Relaxed structures: Nb(110) on MgO(001) (rock salt structure)

The metal film is strained to fit the substrate, and the learned potential PET-MAD placed it. DFT then relaxed the substrate's upper half and the film's two nearest planes, with the rest of the film rigid.

The substrate's slab alone (32 Mg and 32 O atoms), relaxed in r2SCAN+rVV10:
64
Lattice="5.9329 5.9329 0 -5.9329 5.9329 0 0 0 27.0317" pbc="T T F"
Mg 0 0 5.54
O -1.483 1.483 5.5
O 1.483 1.483 5.5
Mg -2.967 2.966 5.54
Mg 0 2.966 5.54
Mg 2.967 2.966 5.54
O -4.45 4.45 5.5
O -1.483 4.45 5.5
O 1.483 4.45 5.5
O 4.45 4.45 5.5
Mg -2.966 5.933 5.54
Mg 0 5.933 5.54
Mg 2.966 5.933 5.54
O -1.483 7.416 5.5
O 1.483 7.416 5.5
Mg 0 8.899 5.54
O 0 0 7.622
Mg -1.483 1.483 7.622
Mg 1.483 1.483 7.622
O -2.966 2.966 7.622
O 0 2.966 7.622
O 2.966 2.966 7.622
Mg -4.45 4.45 7.622
Mg -1.483 4.45 7.622
Mg 1.483 4.45 7.622
Mg 4.45 4.45 7.622
O -2.966 5.933 7.622
O 0 5.933 7.622
O 2.966 5.933 7.622
Mg -1.483 7.416 7.622
Mg 1.483 7.416 7.622
O 0 8.899 7.622
Mg 0 0 9.72
O -1.483 1.483 9.72
O 1.483 1.483 9.72
Mg -2.966 2.966 9.72
Mg 0 2.966 9.72
Mg 2.966 2.966 9.72
O -4.45 4.45 9.72
O -1.483 4.45 9.72
O 1.483 4.45 9.72
O 4.45 4.45 9.72
Mg -2.966 5.933 9.72
Mg 0 5.933 9.72
Mg 2.966 5.933 9.72
O -1.483 7.416 9.72
O 1.483 7.416 9.72
Mg 0 8.899 9.72
O 0 0 11.841
Mg -1.483 1.483 11.801
Mg 1.483 1.483 11.801
O -2.967 2.966 11.841
O 0 2.966 11.841
O 2.966 2.967 11.841
Mg -4.45 4.45 11.801
Mg -1.483 4.45 11.801
Mg 1.483 4.45 11.801
Mg 4.45 4.45 11.801
O -2.967 5.933 11.841
O 0 5.933 11.841
O 2.966 5.933 11.841
Mg -1.483 7.416 11.801
Mg 1.483 7.416 11.801
O 0 8.899 11.841

The strained film alone (36 Nb atoms), relaxed in r2SCAN+rVV10:
36
Lattice="5.9329 5.9329 0 -5.9329 5.9329 0 0 0 27.0317" pbc="T T F"
Nb 0.324 2.406 14.229
Nb -1.654 4.384 14.229
Nb 1.642 5.043 14.229
Nb 4.938 5.702 14.229
Nb -3.632 6.361 14.229
Nb -0.335 7.021 14.229
Nb 2.961 7.68 14.229
Nb -2.313 8.998 14.229
Nb 0.983 9.658 14.229
Nb -1.327 2.075 16.428
Nb 1.969 2.734 16.428
Nb -3.305 4.053 16.428
Nb -0.008 4.712 16.428
Nb 3.288 5.371 16.428
Nb -5.282 6.03 16.428
Nb -1.986 6.69 16.428
Nb 1.31 7.349 16.428
Nb -0.668 9.326 16.428
Nb 0.32 2.405 18.754
Nb -1.657 4.382 18.754
Nb 1.639 5.042 18.754
Nb 4.935 5.701 18.754
Nb -3.635 6.36 18.754
Nb -0.339 7.019 18.754
Nb 2.957 7.678 18.754
Nb -2.316 8.997 18.754
Nb 0.98 9.656 18.754
Nb -1.328 2.075 21.084
Nb 1.968 2.734 21.084
Nb -3.305 4.053 21.084
Nb -0.009 4.712 21.084
Nb 3.287 5.371 21.084
Nb -5.283 6.03 21.084
Nb -1.987 6.69 21.084
Nb 1.309 7.349 21.084
Nb -0.668 9.326 21.084
